Relaxed structures from a DFT study of hexafluorobutadiene adsorbed on a free monolayer of WSe2

They can include metastable forms and reference structures, such as a clean host or a free molecule. Learned potentials proposed many of the starting structures, and made any amorphous part.

A slab (C4F6Se32W16), relaxed in r2SCAN+rVV10 with the first atom held:
58
Lattice="13.1999 0 0 -6.5999 11.4314 0 0 0 24" pbc="T T F"
Se 1.65 0.953 5
Se 4.951 0.954 4.999
Se 8.25 0.951 5.001
Se 11.551 0.952 5.001
Se 0.001 3.809 5.003
Se 3.3 3.81 5.003
Se 6.599 3.809 5.001
Se 9.902 3.81 5
Se -1.647 6.667 5.001
Se 1.651 6.667 5.004
Se 4.949 6.667 5.002
Se 8.25 6.666 4.998
Se -3.299 9.526 4.999
Se 0.004 9.524 5
Se 3.301 9.525 5.003
Se 6.6 9.526 5
W 0.001 1.903 6.667
W 3.301 1.903 6.665
W 6.6 1.904 6.665
W 9.9 1.905 6.663
W -1.649 4.762 6.666
W 1.651 4.762 6.668
W 4.951 4.762 6.667
W 8.251 4.762 6.663
W -3.299 7.618 6.662
W 0 7.62 6.667
W 3.301 7.621 6.668
W 6.601 7.619 6.663
W -4.95 10.48 6.663
W -1.646 10.48 6.661
W 1.651 10.477 6.667
W 4.95 10.479 6.666
Se 1.653 0.951 8.332
Se 4.95 0.951 8.331
Se 8.251 0.953 8.33
Se 11.546 0.954 8.329
Se 0 3.808 8.332
Se 3.301 3.808 8.332
Se 6.601 3.809 8.33
Se 9.9 3.809 8.329
Se -1.651 6.668 8.331
Se 1.65 6.668 8.332
Se 4.952 6.668 8.331
Se 8.251 6.666 8.328
Se -3.296 9.527 8.318
Se 0 9.526 8.331
Se 3.302 9.527 8.333
Se 6.602 9.522 8.327
F 13.027 0.01 11.081
F -4.218 8.321 11.278
C -3.859 9.536 11.617
C 7.051 10.443 11.742
F -2.564 9.645 11.767
C -4.718 10.537 11.822
F 5.005 9.363 12.011
F 2.386 0.317 12.125
C 6.293 9.457 12.225
F 6.751 8.459 12.94

A slab (C4F6Se32W16), relaxed in r2SCAN+rVV10 with the first atom held:
58
Lattice="13.1999 0 0 -6.5999 11.4314 0 0 0 24" pbc="T T F"
Se 1.65 0.953 5
Se 4.951 0.953 5.001
Se 8.248 0.954 5.003
Se 11.547 0.953 5
Se -0.001 3.812 5.002
Se 3.299 3.813 5.001
Se 6.599 3.811 5.005
Se 9.898 3.812 5.003
Se -1.651 6.668 5.002
Se 1.649 6.668 5.002
Se 4.95 6.668 5.003
Se 8.249 6.668 5.005
Se -3.299 9.524 5.001
Se -0.001 9.527 5.002
Se 3.298 9.527 5.001
Se 6.598 9.525 5
W -0.003 1.905 6.663
W 3.302 1.908 6.663
W 6.599 1.906 6.668
W 9.899 1.906 6.666
W -1.652 4.764 6.667
W 1.65 4.764 6.668
W 4.948 4.763 6.669
W 8.249 4.763 6.669
W -3.3 7.621 6.668
W -0.001 7.621 6.666
W 3.299 7.622 6.666
W 6.599 7.622 6.668
W -4.95 10.476 6.662
W -1.651 10.48 6.667
W 1.649 10.479 6.667
W 4.949 10.479 6.665
Se 1.652 0.951 8.319
Se 4.948 0.953 8.332
Se 8.249 0.953 8.332
Se 11.548 0.953 8.329
Se -0.002 3.809 8.329
Se 3.298 3.809 8.334
Se 6.598 3.811 8.334
Se 9.9 3.81 8.333
Se -1.649 6.668 8.333
Se 1.649 6.671 8.33
Se 4.948 6.669 8.332
Se 8.249 6.669 8.333
Se -3.301 9.527 8.331
Se -0.001 9.527 8.331
Se 3.299 9.527 8.33
Se 6.599 9.528 8.331
F 1.539 4.941 11.102
F 0.144 1.153 11.263
C 1.363 1.464 11.634
C 0.974 3.897 11.746
F 2.114 0.405 11.801
C 1.78 2.713 11.85
F -1.004 5.11 11.943
F 3.072 2.898 12.186
C -0.277 4.048 12.184
F -0.93 3.147 12.876

A slab (C4F6Se32W16), relaxed in r2SCAN+rVV10 with the first atom held:
58
Lattice="13.1999 0 0 -6.5999 11.4314 0 0 0 24" pbc="T T F"
Se 1.65 0.953 5
Se 4.951 0.953 5.003
Se 8.249 0.954 5.006
Se 11.547 0.954 5.002
Se -0.001 3.813 5.001
Se 3.3 3.813 4.999
Se 6.601 3.811 5.003
Se 9.898 3.811 5.003
Se -1.651 6.671 5.003
Se 1.648 6.671 5.003
Se 4.948 6.67 5.001
Se 8.25 6.669 5.002
Se -3.3 9.527 5.002
Se -0.001 9.528 5.005
Se 3.298 9.528 5.004
Se 6.598 9.528 5
W -0.002 1.907 6.663
W 3.301 1.908 6.663
W 6.599 1.907 6.669
W 9.9 1.907 6.67
W -1.653 4.765 6.666
W 1.65 4.764 6.666
W 4.95 4.765 6.665
W 8.249 4.765 6.668
W -3.301 7.623 6.667
W -0.001 7.622 6.669
W 3.299 7.622 6.667
W 6.598 7.622 6.665
W -4.951 10.478 6.665
W -1.652 10.48 6.668
W 1.649 10.48 6.67
W 4.949 10.48 6.666
Se 1.651 0.955 8.322
Se 4.946 0.955 8.333
Se 8.249 0.954 8.334
Se 11.552 0.954 8.334
Se -0.003 3.812 8.327
Se 3.302 3.812 8.328
Se 6.598 3.813 8.332
Se 9.899 3.812 8.333
Se -1.652 6.67 8.333
Se 1.649 6.668 8.332
Se 4.95 6.67 8.331
Se 8.248 6.671 8.331
Se -3.302 9.528 8.333
Se -0.002 9.528 8.334
Se 3.3 9.527 8.333
Se 6.598 9.526 8.329
F -5.114 10.463 11.122
F 1.646 3.072 11.191
C 1.754 0.212 11.718
C 0.616 2.404 11.656
F -2.585 11.088 11.779
C 0.63 1.091 11.895
F -0.41 3.179 11.899
C 3.019 0.458 12.062
F 12.694 0.518 12.337
F 3.412 1.533 12.7
